Relaxed structures: SiSbSe3

In SiSbSe3, every Si atom was replaced by Ge or Sn. Each began in the structure of SiSbSe3, and the atoms and the lattice relaxed within its symmetry.

SiSbSe3 (R-3), relaxed in rVV10 (our DFT code):
{"group": "R-3", "cell": {"a": 6.831, "c": 20.187}, "sites": [["Sb", "6c", 0, 0, 0.1663], ["Se", "18f", 0.0017, 0.6762, 0.5927], ["Si", "6c", 0, 0, 0.4428]]}

SiSbSe3 (R-3), relaxed in PBEsol+D3(BJ) (GPAW):
{"group": "R-3", "cell": {"a": 6.595, "c": 19.12}, "sites": [["Sb", "6c", 0, 0, 0.1661], ["Se", "18f", 0.0011, 0.3317, 0.4037], ["Si", "6c", 0, 0, 0.4405]]}

SiSbSe3 (R-3), relaxed in optB88-vdW (SIESTA):
{"group": "R-3", "cell": {"a": 6.801, "c": 20.187}, "sites": [["Sb", "6c", 0, 0, 0.1666], ["Se", "18f", 0.0011, 0.3272, 0.5935], ["Si", "6c", 0, 0, 0.4427]]}

GeSbSe3 (R-3), relaxed in rVV10 (our DFT code):
{"group": "R-3", "cell": {"a": 6.929, "c": 19.965}, "sites": [["Ge", "6c", 0, 0, 0.4391], ["Sb", "6c", 0, 0, 0.167], ["Se", "18f", 0.0006, 0.3375, 0.5948]]}

GeSbSe3 (R-3), relaxed in PBEsol+D3(BJ) (GPAW):
{"group": "R-3", "cell": {"a": 6.675, "c": 18.9}, "sites": [["Ge", "6c", 0, 0, 0.4372], ["Sb", "6c", 0, 0, 0.1659], ["Se", "18f", 0.003, 0.3437, 0.4015]]}

SnSbSe3 (R-3), relaxed in rVV10 (our DFT code):
{"group": "R-3", "cell": {"a": 7.098, "c": 20.226}, "sites": [["Sb", "6c", 0, 0, 0.1723], ["Se", "18f", 0.0022, 0.3626, 0.4041], ["Sn", "6c", 0, 0, 0.4314]]}

SnSbSe3 (R-3), relaxed in PBEsol+D3(BJ) (GPAW):
{"group": "R-3", "cell": {"a": 6.825, "c": 19.13}, "sites": [["Sb", "6c", 0, 0, 0.1673], ["Se", "18f", 0.006, 0.3695, 0.4007], ["Sn", "6c", 0, 0, 0.4293]]}

SnSbSe3 (R-3), relaxed in HSE06+D3(BJ) (VASP):
{"group": "R-3", "cell": {"a": 6.838, "c": 19.715}, "sites": [["Sb", "6c", 0, 0, 0.1731], ["Se", "18f", 0.006, 0.3658, 0.4038], ["Sn", "6c", 0, 0, 0.4316]]}

SnSbSe3 (R-3), relaxed in optB88-vdW (SIESTA):
{"group": "R-3", "cell": {"a": 7.078, "c": 20.088}, "sites": [["Sb", "6c", 0, 0, 0.1694], ["Se", "18f", 0.0037, 0.6378, 0.4031], ["Sn", "6c", 0, 0, 0.4309]]}

GeSbSe3 (R-3), held on the lattice of SiSbSe3, relaxed in rVV10 (our DFT code):
{"group": "R-3", "cell": {"a": 6.831, "c": 20.187}, "sites": [["Ge", "6c", 0, 0, 0.4397], ["Sb", "6c", 0, 0, 0.167], ["Se", "18f", 0.0001, 0.6605, 0.4051]]}

GeSbSe3 (R-3), held on the lattice of SiSbSe3, relaxed in PBEsol+D3(BJ) (GPAW):
{"group": "R-3", "cell": {"a": 6.595, "c": 19.119}, "sites": [["Ge", "6c", 0, 0, 0.4378], ["Sb", "6c", 0, 0, 0.1655], ["Se", "18f", 0.0042, 0.6578, 0.4015]]}

GeSbSe3 (R-3), held on the lattice of SiSbSe3, relaxed in r2SCAN+D3(BJ) (our DFT code):
{"group": "R-3", "cell": {"a": 6.695, "c": 20.363}, "sites": [["Ge", "6c", 0, 0, 0.4416], ["Sb", "6c", 0, 0, 0.167], ["Se", "18f", 0.0016, 0.3387, 0.4079]]}

GeSbSe3 (R-3), held on the lattice of SiSbSe3, relaxed in HSE06+D3(BJ) (VASP):
{"group": "R-3", "cell": {"a": 6.602, "c": 19.648}, "sites": [["Ge", "6c", 0, 0, 0.4398], ["Sb", "6c", 0, 0, 0.1668], ["Se", "18f", 0.0022, 0.342, 0.4052]]}
